Relaxed structures from a DFT study of SiMe3(NHSiMe3) adsorbed on β-Si3N4(0001) with 6.0 OH and 6.0 NH per nm²

They can include metastable forms and reference structures, such as a clean host or a free molecule. Learned potentials proposed many of the starting structures, and made any amorphous part.

A slab (C6H55N61O9Si47), relaxed in r2SCAN+rVV10 with the first 60 atoms held:
178
Lattice="13.1581 0 0 -6.5791 11.3953 0 0 0 32" pbc="T T F"
H 10.907 0.976 5
H 6.859 1.361 5
H 1.971 1.461 5
H 4.328 4.775 5
H 0.28 5.159 5
H 8.55 5.26 5
H -2.251 8.573 5
H 6.859 8.957 5
H 1.971 9.058 5
H 4.546 1.866 5.36
H -0.657 2.727 5.36
H 9.268 3.005 5.359
H -2.033 5.664 5.36
H 5.922 6.525 5.36
H 2.689 6.803 5.359
H 4.546 9.463 5.36
H -0.657 10.323 5.36
H -3.89 10.602 5.359
N 8.772 0 6.197
Si 10.487 0.212 6.197
Si 7.731 1.379 6.197
Si 1.52 2.207 6.197
N -0.203 2.392 6.197
N 4.609 2.426 6.197
N 8.752 2.779 6.197
N 2.193 3.798 6.197
Si 3.908 4.011 6.197
Si 1.152 5.177 6.197
Si 8.099 6.006 6.197
N -1.97 6.225 6.197
N 6.376 6.191 6.197
N 2.173 6.577 6.197
N -4.386 7.597 6.197
Si -2.672 7.809 6.197
Si 7.731 8.975 6.197
Si 1.52 9.804 6.197
N -0.203 9.989 6.197
N 4.609 10.023 6.197
N -4.406 10.375 6.197
N 4.386 0 7.649
N 10.985 1.02 7.649
N 1.97 1.372 7.649
N 6.782 1.406 7.649
Si 5.059 1.591 7.649
Si -1.152 2.42 7.649
Si 9.251 3.586 7.649
N -2.193 3.799 7.649
N 4.406 4.818 7.649
N 0.203 5.205 7.649
N 8.549 5.171 7.649
Si -1.52 5.389 7.649
Si 5.427 6.218 7.649
Si 2.672 7.384 7.649
N 4.386 7.597 7.649
N -2.173 8.617 7.649
N 1.97 8.969 7.649
N 6.782 9.003 7.649
Si 5.059 9.188 7.649
Si -1.152 10.017 7.649
Si -3.908 11.183 7.649
N 8.772 0.004 9.12
Si 10.492 0.2 9.096
Si 7.739 1.393 9.097
Si 1.506 2.208 9.098
N -0.22 2.393 9.099
N 4.613 2.408 9.098
N 8.763 2.794 9.1
N 2.196 3.796 9.117
Si 3.915 3.998 9.102
Si 1.16 5.184 9.097
Si 8.079 6.009 9.098
N -1.965 6.207 9.1
N 6.354 6.197 9.103
N 2.181 6.59 9.102
N -4.386 7.597 9.121
Si -2.665 7.794 9.098
Si 7.74 8.987 9.097
Si 1.51 9.808 9.102
N -0.218 9.992 9.1
N 4.616 10.01 9.098
N -4.39 10.385 9.098
N 10.993 1 10.545
N 1.939 1.368 10.548
N 6.797 1.433 10.548
N 0.214 5.183 10.538
Si 5.074 1.588 10.561
Si -1.164 2.409 10.56
Si 9.242 3.61 10.561
N 4.414 4.793 10.555
N 8.517 5.177 10.551
Si -1.497 5.38 10.559
Si 5.404 6.207 10.569
Si 2.655 7.402 10.571
N -2.159 8.588 10.551
N 1.959 8.989 10.557
N 6.8 9.029 10.55
Si 5.078 9.186 10.56
Si -1.16 9.998 10.562
Si -3.909 11.198 10.56
N 10.96 3.797 10.661
N 4.381 7.605 10.661
N -2.188 11.391 10.66
N 2.132 6.523 11.927
Si 10.465 0.23 12.007
Si 7.727 1.372 12.012
Si 1.533 2.207 12.017
N -0.175 2.41 11.974
N 4.556 2.44 11.963
N 8.755 2.744 11.971
Si 3.882 4.027 12.027
Si 1.15 5.149 12.009
Si 8.109 6.018 12.018
N -2.007 6.238 11.966
N 6.408 6.223 11.971
Si -2.684 7.812 12.015
Si 7.737 8.955 12.012
Si 1.544 9.813 12.025
N -0.163 10.019 11.973
N 4.573 10.052 11.968
N -4.39 10.326 11.966
N 2.185 3.784 12.145
N -4.383 7.595 12.148
N 8.767 0.015 12.151
H 4.088 1.819 12.622
H 9.531 2.645 12.625
H -0.463 3.146 12.621
H -2.463 5.615 12.631
H 6.088 6.915 12.648
H 4.084 9.42 12.604
H -3.616 10.23 12.624
H -0.472 10.758 12.605
H 2.517 6.862 12.801
H 1.868 0.416 13.226
H 11.837 1.433 13.206
H 6.001 1.967 13.214
H 8.444 4.233 13.23
H -1.308 8.993 13.238
H 6.027 9.56 13.233
O 10.927 1.102 13.313
O 6.744 1.346 13.316
O 2.047 1.367 13.32
O 0.173 5.102 13.32
H 5.266 5.173 13.277
O 8.627 5.183 13.324
H -0.533 5.765 13.263
O -2.223 8.677 13.322
O 2.098 8.936 13.275
O 6.764 8.933 13.322
O 4.365 4.827 13.357
H 4.347 7.814 14.086
H 2.205 9.32 14.193
H -0.243 10.398 14.703
H 0.745 7.309 14.976
H 5.137 10.873 15.019
C 4.346 7.544 15.144
H 3.59 6.767 15.276
H 5.318 7.097 15.368
C -0.369 10.332 15.784
H 2.539 10.727 15.848
N 2.472 9.714 15.907
H -1.381 9.972 15.983
H 6.32 9.958 15.96
C 5.306 10.361 15.969
C 0.646 7.436 16.056
H -0.293 11.352 16.168
H -0.356 7.105 16.341
Si 4.054 9.011 16.261
H 1.358 6.758 16.533
Si 0.909 9.213 16.553
H 5.252 11.12 16.754
C 4.176 8.403 18.024
H 3.488 7.579 18.223
H 5.187 8.031 18.213
C 0.796 9.388 18.411
H -0.233 9.211 18.736
H 3.972 9.196 18.746
H 1.071 10.395 18.733
H 1.435 8.681 18.941

A slab (C6H55N61O9Si47), relaxed in r2SCAN+rVV10 with the first 60 atoms held:
178
Lattice="13.1581 0 0 -6.5791 11.3953 0 0 0 32" pbc="T T F"
H 10.907 0.976 5
H 6.859 1.361 5
H 1.971 1.461 5
H 4.328 4.775 5
H 0.28 5.159 5
H 8.55 5.26 5
H -2.251 8.573 5
H 6.859 8.957 5
H 1.971 9.058 5
H 4.546 1.866 5.36
H -0.657 2.727 5.36
H 9.268 3.005 5.359
H -2.033 5.664 5.36
H 5.922 6.525 5.36
H 2.689 6.803 5.359
H 4.546 9.463 5.36
H -0.657 10.323 5.36
H -3.89 10.602 5.359
N 8.772 0 6.197
Si 10.487 0.212 6.197
Si 7.731 1.379 6.197
Si 1.52 2.207 6.197
N -0.203 2.392 6.197
N 4.609 2.426 6.197
N 8.752 2.779 6.197
N 2.193 3.798 6.197
Si 3.908 4.011 6.197
Si 1.152 5.177 6.197
Si 8.099 6.006 6.197
N -1.97 6.225 6.197
N 6.376 6.191 6.197
N 2.173 6.577 6.197
N -4.386 7.597 6.197
Si -2.672 7.809 6.197
Si 7.731 8.975 6.197
Si 1.52 9.804 6.197
N -0.203 9.989 6.197
N 4.609 10.023 6.197
N -4.406 10.375 6.197
N 4.386 0 7.649
N 10.985 1.02 7.649
N 1.97 1.372 7.649
N 6.782 1.406 7.649
Si 5.059 1.591 7.649
Si -1.152 2.42 7.649
Si 9.251 3.586 7.649
N -2.193 3.799 7.649
N 4.406 4.818 7.649
N 0.203 5.205 7.649
N 8.549 5.171 7.649
Si -1.52 5.389 7.649
Si 5.427 6.218 7.649
Si 2.672 7.384 7.649
N 4.386 7.597 7.649
N -2.173 8.617 7.649
N 1.97 8.969 7.649
N 6.782 9.003 7.649
Si 5.059 9.188 7.649
Si -1.152 10.017 7.649
Si -3.908 11.183 7.649
N 8.774 0.004 9.117
Si 10.494 0.2 9.099
Si 7.738 1.391 9.101
Si 1.504 2.209 9.097
N -0.22 2.402 9.097
N 4.615 2.405 9.104
N 8.765 2.791 9.097
N 2.194 3.798 9.121
Si 3.915 3.992 9.099
Si 1.162 5.19 9.098
Si 8.082 6.006 9.096
N -1.965 6.212 9.099
N 6.356 6.193 9.101
N 2.188 6.589 9.1
N 8.768 7.595 9.121
Si -2.67 7.799 9.102
Si 7.738 8.987 9.098
Si 1.51 9.808 9.097
N -0.218 9.989 9.101
N 4.619 10.008 9.1
N -4.397 10.387 9.098
N 11.003 0.996 10.548
N 1.937 1.374 10.549
N 8.517 5.17 10.546
N 1.988 8.989 10.537
N 6.801 1.426 10.556
Si 5.081 1.577 10.57
Si -1.167 2.413 10.558
Si 9.246 3.601 10.559
N 4.416 4.787 10.553
N 0.221 5.23 10.55
Si -1.499 5.394 10.561
Si 5.412 6.198 10.563
Si 2.67 7.408 10.559
N -2.187 8.598 10.558
N 6.8 9.023 10.552
Si 5.077 9.183 10.563
Si -1.159 9.993 10.569
Si -3.912 11.201 10.557
N -2.193 3.806 10.657
N 4.391 7.593 10.663
N -2.195 11.388 10.657
N -0.135 9.974 11.924
Si 10.481 0.223 12.017
Si 7.731 1.346 12.027
Si 1.528 2.22 12.012
N -0.173 2.437 11.964
N 4.565 2.436 11.973
N 8.769 2.723 11.96
Si 3.89 4.012 12.02
Si 1.154 5.163 12.016
Si 8.108 6.007 12.01
N -2.014 6.247 11.969
N 6.406 6.214 11.971
N 2.181 6.535 11.965
Si -2.688 7.826 12.028
Si 7.732 8.954 12.015
Si 1.546 9.814 12.009
N 4.582 10.04 11.977
N -4.399 10.331 11.969
N 2.191 3.799 12.149
N 2.209 11.394 12.146
N 8.764 7.586 12.161
H 9.544 2.626 12.616
H -0.474 3.156 12.621
H -2.479 5.61 12.613
H 2.948 6.451 12.632
H 6.1 6.929 12.629
H 4.094 9.422 12.626
H -3.604 10.225 12.599
H 4.126 1.814 12.652
H -0.628 10.08 12.803
H 1.873 0.414 13.176
H 11.861 1.417 13.22
H 8.456 4.199 13.185
H 5.269 5.189 13.242
H 6.018 9.559 13.226
O 10.951 1.091 13.319
O 2.014 1.368 13.314
H 6.046 1.98 13.267
O 4.352 4.879 13.325
O 0.179 5.125 13.326
O 8.62 5.152 13.305
H -0.546 5.769 13.27
H 1.857 8.044 13.252
O -2.204 8.74 13.282
O 6.761 8.939 13.331
O 2.071 8.988 13.319
O 6.796 1.373 13.356
H -2.638 8.675 14.182
H -2.06 11.324 14.176
H -2.614 5.918 14.682
H -0.159 8.965 15.121
C 4.384 0.197 15.227
H 7.715 6.995 15.177
H 3.4 0.659 15.336
H 5.135 0.952 15.466
H -1.229 6.537 15.609
C -2.243 6.137 15.684
H -4.103 9.353 15.685
N -3.197 8.923 15.857
C -0.311 9.332 16.138
H -2.184 5.185 16.218
C 7.969 6.847 16.228
Si -1.99 10.115 16.346
H 0.473 10.067 16.337
H 7.787 5.797 16.466
Si -3.413 7.31 16.542
H 7.287 7.452 16.83
H -0.155 8.495 16.824
C -2.212 10.697 18.109
H 5.054 0.128 18.313
H -3.226 11.065 18.281
C -3.049 7.273 18.375
H -2.001 7.491 18.591
H -3.258 6.274 18.769
H -2.011 9.912 18.839
H -3.663 7.985 18.93

A slab (C6H55N61O9Si47), relaxed in r2SCAN+rVV10 with the first 60 atoms held:
178
Lattice="13.1581 0 0 -6.5791 11.3953 0 0 0 32" pbc="T T F"
H 10.907 0.976 5
H 6.859 1.361 5
H 1.971 1.461 5
H 4.328 4.775 5
H 0.28 5.159 5
H 8.55 5.26 5
H -2.251 8.573 5
H 6.859 8.957 5
H 1.971 9.058 5
H 4.546 1.866 5.36
H -0.657 2.727 5.36
H 9.268 3.005 5.359
H -2.033 5.664 5.36
H 5.922 6.525 5.36
H 2.689 6.803 5.359
H 4.546 9.463 5.36
H -0.657 10.323 5.36
H -3.89 10.602 5.359
N 8.772 0 6.197
Si 10.487 0.212 6.197
Si 7.731 1.379 6.197
Si 1.52 2.207 6.197
N -0.203 2.392 6.197
N 4.609 2.426 6.197
N 8.752 2.779 6.197
N 2.193 3.798 6.197
Si 3.908 4.011 6.197
Si 1.152 5.177 6.197
Si 8.099 6.006 6.197
N -1.97 6.225 6.197
N 6.376 6.191 6.197
N 2.173 6.577 6.197
N -4.386 7.597 6.197
Si -2.672 7.809 6.197
Si 7.731 8.975 6.197
Si 1.52 9.804 6.197
N -0.203 9.989 6.197
N 4.609 10.023 6.197
N -4.406 10.375 6.197
N 4.386 0 7.649
N 10.985 1.02 7.649
N 1.97 1.372 7.649
N 6.782 1.406 7.649
Si 5.059 1.591 7.649
Si -1.152 2.42 7.649
Si 9.251 3.586 7.649
N -2.193 3.799 7.649
N 4.406 4.818 7.649
N 0.203 5.205 7.649
N 8.549 5.171 7.649
Si -1.52 5.389 7.649
Si 5.427 6.218 7.649
Si 2.672 7.384 7.649
N 4.386 7.597 7.649
N -2.173 8.617 7.649
N 1.97 8.969 7.649
N 6.782 9.003 7.649
Si 5.059 9.188 7.649
Si -1.152 10.017 7.649
Si -3.908 11.183 7.649
N 8.772 0 9.12
Si 10.493 0.198 9.097
Si 7.739 1.389 9.097
Si 1.51 2.211 9.104
N -0.217 2.396 9.103
N 4.614 2.412 9.096
N 8.768 2.788 9.098
N 2.193 3.803 9.12
Si 3.913 3.998 9.094
Si 1.159 5.191 9.098
Si 8.086 6.007 9.098
N -1.967 6.206 9.1
N 6.359 6.194 9.097
N 2.184 6.592 9.101
N -4.383 7.595 9.116
Si -2.664 7.796 9.101
Si 7.739 8.982 9.096
Si 1.5 9.807 9.098
N -0.225 9.996 9.103
N 4.614 10.006 9.1
N -4.4 10.389 9.102
N 10.997 0.996 10.546
N 6.796 1.428 10.547
N 4.413 4.802 10.539
N 0.216 5.229 10.549
N 8.523 5.167 10.546
N 1.938 8.975 10.55
N 6.792 8.98 10.537
N 1.963 1.393 10.56
Si 5.074 1.589 10.559
Si -1.156 2.402 10.569
Si 9.247 3.599 10.562
Si -1.506 5.388 10.565
Si 5.415 6.21 10.558
Si 2.661 7.408 10.563
N -2.165 8.592 10.553
Si 5.081 9.183 10.563
Si -1.175 10.006 10.568
Si -3.926 11.199 10.571
N 4.379 0.005 10.662
N -2.189 3.794 10.67
N 4.381 7.599 10.667
N -4.463 10.325 11.93
Si 10.464 0.223 12.008
Si 7.726 1.357 12.012
Si 1.553 2.215 12.03
N -0.157 2.414 11.985
N 4.571 2.458 11.96
N 8.753 2.732 11.969
Si 3.888 4.032 11.999
Si 1.147 5.168 12.011
Si 8.116 6.006 12.014
N -2.015 6.245 11.969
N 6.409 6.208 11.969
N 2.17 6.545 11.974
Si -2.695 7.832 12.028
Si 7.727 8.941 12.006
Si 1.53 9.815 12.016
N -0.173 10.017 11.971
N 4.575 10.049 11.969
N 2.19 3.816 12.147
N 8.769 7.583 12.141
N 2.19 11.394 12.138
H 4.106 1.831 12.617
H 9.529 2.625 12.623
H -0.461 3.152 12.621
H -2.49 5.625 12.625
H 2.948 6.443 12.627
H 6.121 6.944 12.616
H 4.123 9.428 12.638
H -0.486 10.718 12.642
H -4.069 10.66 12.801
H 11.825 1.421 13.216
H 8.453 4.215 13.218
H 5.269 5.238 13.181
H -0.575 5.752 13.226
H 1.87 8.037 13.24
O 10.902 1.125 13.298
O 6.76 1.305 13.328
O 2.131 1.358 13.29
H 6.04 1.952 13.298
O 4.356 4.915 13.294
O 0.164 5.124 13.319
O 8.63 5.166 13.317
O 6.749 8.861 13.314
H -1.307 8.974 13.268
O 2.055 8.988 13.323
H 6.055 9.537 13.292
O -2.217 8.65 13.352
H 2.008 1.701 14.221
H -6.46 11.346 14.394
H 4.575 2.861 14.644
H 2.355 4.92 15.164
H -3.453 10.754 15.212
C 6.425 11.289 15.45
H 12.126 0.524 15.609
H 4.748 1.412 15.656
C 4.614 2.495 15.671
H 6.137 10.258 15.667
H 0.889 2.632 15.883
N 1.717 2.048 15.975
H 5.503 2.933 16.133
C 2.632 4.792 16.212
C -3.814 10.718 16.243
H 3.48 5.452 16.412
Si 1.284 0.423 16.506
H -4.077 9.678 16.454
Si 3.067 3.017 16.57
H 1.794 5.129 16.829
H -2.98 10.982 16.898
C 0.751 0.366 18.298
C 3.342 2.788 18.407
H -0.059 1.075 18.491
H -6.204 10.764 18.542
H 3.657 1.772 18.654
H 4.134 3.463 18.744
H 1.563 0.593 18.989
H 2.444 3.013 18.987

A slab (C6H55N61O9Si47), relaxed in r2SCAN+rVV10 with the first 60 atoms held:
178
Lattice="13.1581 0 0 -6.5791 11.3953 0 0 0 32" pbc="T T F"
H 10.907 0.976 5
H 6.859 1.361 5
H 1.971 1.461 5
H 4.328 4.775 5
H 0.28 5.159 5
H 8.55 5.26 5
H -2.251 8.573 5
H 6.859 8.957 5
H 1.971 9.058 5
H 4.546 1.866 5.36
H -0.657 2.727 5.36
H 9.268 3.005 5.359
H -2.033 5.664 5.36
H 5.922 6.525 5.36
H 2.689 6.803 5.359
H 4.546 9.463 5.36
H -0.657 10.323 5.36
H -3.89 10.602 5.359
N 8.772 0 6.197
Si 10.487 0.212 6.197
Si 7.731 1.379 6.197
Si 1.52 2.207 6.197
N -0.203 2.392 6.197
N 4.609 2.426 6.197
N 8.752 2.779 6.197
N 2.193 3.798 6.197
Si 3.908 4.011 6.197
Si 1.152 5.177 6.197
Si 8.099 6.006 6.197
N -1.97 6.225 6.197
N 6.376 6.191 6.197
N 2.173 6.577 6.197
N -4.386 7.597 6.197
Si -2.672 7.809 6.197
Si 7.731 8.975 6.197
Si 1.52 9.804 6.197
N -0.203 9.989 6.197
N 4.609 10.023 6.197
N -4.406 10.375 6.197
N 4.386 0 7.649
N 10.985 1.02 7.649
N 1.97 1.372 7.649
N 6.782 1.406 7.649
Si 5.059 1.591 7.649
Si -1.152 2.42 7.649
Si 9.251 3.586 7.649
N -2.193 3.799 7.649
N 4.406 4.818 7.649
N 0.203 5.205 7.649
N 8.549 5.171 7.649
Si -1.52 5.389 7.649
Si 5.427 6.218 7.649
Si 2.672 7.384 7.649
N 4.386 7.597 7.649
N -2.173 8.617 7.649
N 1.97 8.969 7.649
N 6.782 9.003 7.649
Si 5.059 9.188 7.649
Si -1.152 10.017 7.649
Si -3.908 11.183 7.649
N 8.772 0 9.119
Si 10.492 0.197 9.096
Si 7.739 1.39 9.097
Si 1.51 2.211 9.103
N -0.217 2.396 9.1
N 4.614 2.413 9.097
N 8.768 2.789 9.099
N 2.193 3.803 9.12
Si 3.913 3.999 9.096
Si 1.159 5.191 9.098
Si 8.085 6.007 9.098
N -1.966 6.207 9.099
N 6.359 6.192 9.099
N 2.185 6.592 9.1
N -4.383 7.595 9.117
Si -2.665 7.797 9.102
Si 7.739 8.982 9.097
Si 1.5 9.807 9.097
N -0.225 9.996 9.102
N 4.614 10.006 9.1
N -4.399 10.389 9.102
N 10.996 0.996 10.545
N 6.798 1.43 10.548
N 4.412 4.8 10.545
N 0.217 5.232 10.55
N 8.52 5.169 10.548
N 1.938 8.975 10.549
N 6.794 8.981 10.54
N 1.961 1.392 10.56
Si 5.075 1.589 10.56
Si -1.161 2.404 10.563
Si 9.246 3.602 10.561
Si -1.506 5.39 10.565
Si 5.415 6.208 10.561
Si 2.664 7.409 10.56
N -2.166 8.593 10.554
Si 5.083 9.182 10.562
Si -1.175 10.006 10.567
Si -3.924 11.199 10.57
N 4.381 0.007 10.659
N -2.19 3.797 10.665
N 4.383 7.598 10.664
N -4.454 10.327 11.929
Si 10.466 0.219 12.006
Si 7.731 1.359 12.011
Si 1.544 2.213 12.026
N -0.164 2.421 11.976
N 4.57 2.457 11.962
N 8.759 2.732 11.968
Si 3.886 4.028 12.007
Si 1.152 5.171 12.01
Si 8.114 6.009 12.017
N -2.017 6.246 11.969
N 6.406 6.21 11.974
N 2.178 6.544 11.971
Si -2.696 7.833 12.03
Si 7.728 8.949 12.011
Si 1.53 9.815 12.015
N -0.172 10.018 11.97
N 4.574 10.045 11.965
N 2.187 3.813 12.149
N 8.767 7.587 12.145
N 2.191 11.394 12.138
H 4.118 1.833 12.629
H 9.535 2.628 12.623
H -0.464 3.167 12.603
H -2.488 5.625 12.627
H 2.956 6.442 12.623
H 6.116 6.943 12.622
H 4.126 9.423 12.637
H -0.486 10.72 12.64
H -4.084 10.679 12.805
H 11.822 1.425 13.219
H 8.457 4.217 13.22
H 5.26 5.23 13.204
H -0.568 5.766 13.226
H 1.872 8.034 13.229
O 10.907 1.107 13.303
O 6.768 1.316 13.328
O 2.086 1.351 13.299
H 6.053 1.97 13.298
O 4.348 4.904 13.311
O 0.175 5.144 13.322
O 8.631 5.168 13.319
O 6.757 8.891 13.326
H -1.302 8.973 13.262
O 2.052 8.985 13.321
H 6.063 9.566 13.299
O -2.21 8.647 13.353
H 1.913 1.726 14.21
H 0.051 0.067 14.611
H -1.071 3.314 14.606
H 4.49 1.363 14.791
H 4.502 3.122 15.05
C 4.521 2.149 15.55
H 1.606 3.352 15.599
C 12.885 0.125 15.653
C -1.229 3.082 15.659
H 5.251 11.241 15.694
H 10.908 2.711 15.769
N 1.606 2.369 15.864
H 5.476 2.055 16.072
H -1.152 4.027 16.203
H 6.876 10.774 16.209
Si -0.012 1.841 16.338
H -3.742 10.894 16.283
Si 3.084 1.927 16.715
C 2.982 0.12 17.17
H -2.652 11.211 17.628
H -4.392 11.282 17.88
H 3.375 4.053 17.954
C -0.24 1.816 18.196
C 3.324 2.996 18.227
H 11.901 1.49 18.433
H -0.108 2.813 18.623
H 0.444 1.138 18.708
H 4.258 2.746 18.737
H 2.509 2.876 18.944
